Computed properties of CsGaBr3 (P-1)

This crystal was modelled from CsGaCl3 (P-1; itself a constructed crystal) by replacing Cl by Br.

The geometry is from PBEsol (our DFT code, 420 eV cutoff) under symmetry constraints. Single-point runs followed with the hybrid HSE06 (our DFT code) and the hybrid DD-RSH-CAM (VASP).

Computing times, on virtual CPUs of a shared AMD EPYC server
Method | k-points | One run
PBEsol (our DFT code) | 4×4×3 | 66 s on 1 CPU
HSE06 (our DFT code) | 3×2×2 | 61 s on 1 CPU
DD-RSH-CAM (VASP) | 3×2×2 | not given
One run is the wall time to compute the 10-atom cell from scratch, at fixed geometry with those k-points, plus any analysis of its bands, orbitals and charges, which differs between methods. One run of DD-RSH-CAM (VASP) leaves out the run for its permittivity.

A machine-learned potential finds that this structure, once disturbed, distorts and gains at least 11 meV per atom. The formation energy's elemental references include the Br2 molecule. DD-RSH-CAM is a range-separated dielectric-dependent hybrid on PBE, with full exact exchange at short range and a share 1/ε∞ at long range. Its range is here the published mean, and isn't fitted. By the cell's electronic permittivity in r2SCAN, 1/ε∞ is 34.0%.

Property | Method and value
Band gap (eV) | PBEsol gives 2.92, HSE06 gives 4.06, DD-RSH-CAM gives 5.73
Formation energy (eV/atom) | PBEsol gives −1.380
Volume per atom (Å³) | PBEsol gives 38.58
Mean static permittivity | PBEsol gives 6.0
Bulk modulus (GPa) | PBEsol gives 7
Harmonic-mean electron mass (m_e) | PBEsol gives 0.716
Mean electronic permittivity | PBEsol gives 3.13
Shear modulus (GPa) | PBEsol gives 3
Debye temperature from elasticity (K) | PBEsol gives 86

In PBEsol the gap is direct; the valence edge is mainly Br p; the conduction edge is mainly Ga s and Br p. VdW-DF3-opt1 in the program Quantum ESPRESSO has no result, as it relaxes the crystal to another structure. Local-orbital LDA in the program SIESTA has no result, as its relaxation didn't settle in 14 steps.

At 0 K, PBEsol finds no imaginary vibration at the zone centre.

Triclinic, P-1 (No. 2), with a = 6.557 Å, b = 7.430 Å, c = 8.641 Å, α = 68.1°, β = 81.7°, γ = 89.8°
Br 2i (0.182, 0.280, 0.826), 2i (0.247, 0.896, 0.340), 2i (0.292, 0.448, 0.208)
Ga 2i (0.071, 0.606, 0.358)
Cs 2i (0.790, 0.195, 0.204)